Relaxed structures: F-43m GaP(100) on P4/nmm CaHCl(001)

2 cells of GaP(100) on 2 of CaHCl(001), with [001] along [110]; the film is strained by −0.9% and −0.9% in the plane and +0.8% along its normal. The learned potential PET-MAD placed the film on the substrate, for up to three pairs of terminations. DFT then relaxed up to 6 Å on each side of the interface, with the rest of the substrate held and the rest of the film rigid, and the same atoms of each slab alone.

The interface (12 Ca, 12 Cl, 14 Ga, 12 H and 14 P atoms), relaxed in r2SCAN+rVV10:
64
Lattice="3.8077 3.8077 0 -3.8077 3.8077 0 0 0 51.2" pbc="T T F"
Cl -1.903 3.813 6.813
Cl 1.905 3.813 6.813
Ca 0.002 1.907 7.961
Ca 0.002 5.715 7.961
H -0.001 0.002 9.271
H -1.905 1.907 9.27
H 1.902 1.907 9.27
H -0.001 3.809 9.271
Ca -1.906 3.811 10.582
Ca 1.901 3.811 10.582
Cl 0 1.904 11.641
Cl 0 5.712 11.641
Cl -1.904 3.808 13.685
Cl 1.904 3.808 13.685
Ca 0 1.904 14.745
Ca 0 5.712 14.745
H 0 0 16.067
H -1.904 1.904 16.067
H 1.904 1.904 16.067
H 0 3.808 16.067
Ca -1.904 3.808 17.389
Ca 1.904 3.808 17.389
Cl 0 1.904 18.449
Cl 0 5.712 18.449
Cl -1.904 3.808 20.493
Cl 1.904 3.808 20.493
Ca -0.006 1.904 21.547
Ca 0.006 5.712 21.546
H -1.904 1.904 22.84
H 0 0 22.858
H 1.904 1.904 22.879
H 0 3.808 22.858
Ca -1.904 3.82 24.171
Ca 1.903 3.796 24.171
Cl -0.07 1.904 25.215
Cl 0.069 5.712 25.215
Ga 1.902 5.711 27.375
P 1.903 3.539 27.686
P -1.905 4.076 27.686
Ga -0.001 3.807 29.119
Ga 3.806 3.808 29.119
P -0.012 1.904 30.505
P 0.009 5.711 30.505
Ga 1.902 1.904 31.866
Ga 1.902 5.712 31.879
P -1.905 3.808 33.242
P 1.902 3.808 33.242
Ga -0.002 3.808 34.612
Ga 3.806 3.808 34.612
P -0.002 1.904 35.982
P -0.002 5.712 35.982
Ga 1.902 1.904 37.352
Ga 1.902 5.712 37.352
P -1.905 3.808 38.722
P 1.902 3.808 38.722
Ga 0 0.004 40.098
Ga -0.001 3.812 40.085
P -0.008 1.914 41.452
P -0.005 5.709 41.451
Ga -1.911 1.913 42.847
Ga 1.897 1.912 42.843
P -2.176 3.819 44.3
P 2.165 3.815 44.303
Ga -0.004 3.812 44.449

The strained slab of F-43m GaP(100) alone (14 Ga and 14 P atoms), relaxed in r2SCAN+rVV10:
28
Lattice="3.8077 3.8077 0 -3.8077 3.8077 0 0 0 30.24" pbc="T T F"
Ga 1.9 5.714 6.59
P 1.902 3.543 6.791
P -1.906 4.077 6.79
Ga -0.002 0.002 8.251
Ga -0.003 3.809 8.251
P -0.005 1.906 9.639
P -0.001 5.713 9.639
Ga 1.901 1.905 11.005
Ga 1.901 5.713 11.008
P -1.907 3.809 12.377
P 1.901 3.809 12.377
Ga -0.003 3.809 13.747
Ga 3.804 3.809 13.747
P -0.003 1.905 15.117
P -0.003 5.713 15.117
Ga 1.901 1.905 16.487
Ga 1.9 5.713 16.487
P -1.907 3.809 17.857
P 1.901 3.809 17.857
Ga -0.002 0.005 19.233
Ga -0.003 3.813 19.22
P -0.009 1.915 20.587
P -0.007 5.71 20.586
Ga -1.913 1.914 21.982
Ga 1.895 1.913 21.978
P -2.177 3.82 23.436
P 2.163 3.816 23.438
Ga -0.006 3.813 23.584

The interface (12 Ca, 12 Cl, 14 Ga, 12 H and 14 P atoms), relaxed in r2SCAN+rVV10:
64
Lattice="3.8077 3.8077 0 -3.8077 3.8077 0 0 0 53.76" pbc="T T F"
Cl -1.903 3.813 6.632
Cl 1.905 3.813 6.632
Ca 0.002 1.907 7.78
Ca 0.002 5.715 7.78
H -0.001 0.002 9.089
H -1.905 1.907 9.089
H 1.902 1.907 9.089
H -0.001 3.809 9.089
Ca -1.906 3.811 10.401
Ca 1.901 3.811 10.401
Cl 0 1.904 11.46
Cl 0 5.712 11.46
Cl -1.904 3.808 13.504
Cl 1.904 3.808 13.504
Ca 0 1.904 14.563
Ca 0 5.712 14.563
H 0 0 15.886
H -1.904 1.904 15.886
H 1.904 1.904 15.886
H 0 3.808 15.886
Ca -1.904 3.808 17.208
Ca 1.904 3.808 17.208
Cl 0 1.904 18.267
Cl 0 5.712 18.267
Cl -1.904 3.808 20.311
Cl 1.904 3.808 20.311
Ca 0 1.906 21.365
Ca 0 5.714 21.365
H 0.003 0.004 22.677
H -1.904 1.91 22.673
H 1.904 1.904 22.681
H -0.003 3.812 22.677
Ca -1.904 3.812 24.007
Ca 1.904 3.814 23.954
Cl -0.019 1.914 25.11
Cl 0.018 5.722 25.11
P -1.902 4.395 27.688
Ga -3.373 3.723 29.227
Ga -0.43 3.722 29.225
P -0.062 1.822 30.535
P 0.063 5.63 30.535
Ga -1.903 5.7 31.862
Ga 1.904 5.665 31.978
P 1.903 3.747 33.298
P -1.904 3.801 33.282
Ga 0 3.765 34.659
Ga 0 7.573 34.659
P 0 1.861 36.029
P 0 5.669 36.029
Ga -1.904 5.669 37.399
Ga 1.904 5.669 37.399
P -1.904 3.765 38.769
P 1.904 3.765 38.769
Ga 0 3.765 40.139
Ga 0 7.573 40.139
P 0 1.861 41.488
P -0.003 5.669 41.517
Ga -1.931 5.673 42.874
Ga 1.929 5.672 42.867
P -1.908 3.764 44.258
P 1.897 3.772 44.261
Ga -0.004 4.218 45.562
Ga -0.003 7.125 45.555
P -0.04 5.676 47.253

The strained slab of F-43m GaP(100) alone (14 Ga and 14 P atoms), relaxed in r2SCAN+rVV10:
28
Lattice="3.8077 3.8077 0 -3.8077 3.8077 0 0 0 33.6" pbc="T T F"
P -1.901 3.82 6.939
Ga -3.334 3.838 8.634
Ga -0.47 3.838 8.635
P 0.003 1.934 9.937
P 0 5.742 9.937
Ga -1.903 1.915 11.324
Ga 1.905 1.949 11.327
P -1.903 3.835 12.688
P 1.905 3.837 12.702
Ga 0.001 0.028 14.063
Ga 0.001 3.836 14.063
P 0.001 1.932 15.433
P 0.001 5.74 15.433
Ga -1.903 1.932 16.803
Ga 1.905 1.932 16.803
P -1.903 3.836 18.173
P 1.905 3.836 18.173
Ga 0.001 0.028 19.543
Ga 0.001 3.836 19.543
P 0.001 1.932 20.892
P -0.002 5.74 20.921
Ga -1.878 1.935 22.271
Ga 1.878 1.936 22.278
P -1.907 3.835 23.662
P 1.898 3.843 23.665
Ga -0.003 4.289 24.965
Ga -0.002 7.196 24.959
P -0.039 5.747 26.657
